Relaxed surfaces of La3Sr2Cr2Ti2N10 (I4/mmm)

Miller indices refer to the conventional cell with roughly a = 3.9 Å, c = 34.8 Å. A slab's termination, or an adsorbate's site, needn't be the most stable one. Unless it was free, the lattice is the bulk crystal's, which may come from another functional.

A (001) slab (2 Cr, 3 La, 10 N, 2 Sr and 2 Ti atoms, net moment 0.1 μB), relaxed in r2SCAN with the first 7 atoms held:
19
Lattice="3.8576 0 0 0 3.8576 0 0 0 30.9282" pbc="T T F"
N 1.929 0 13.405
N 0 1.929 13.405
Cr 0 0 13.706
La 1.929 1.929 15.28
N 0 0 15.52
Sr 0 0 17.984
N 1.929 1.929 18.034
N 0 0 7.823
La 1.929 1.929 8.184
Cr 0 0 9.537
N 1.929 0 9.899
N 0 1.929 9.899
La 1.929 1.929 11.693
Ti 1.929 1.929 19.863
N 1.929 0 20.543
N 0 1.929 20.543
Ti 0 0 21.223
N 0 0 23.039
Sr 1.929 1.929 23.177
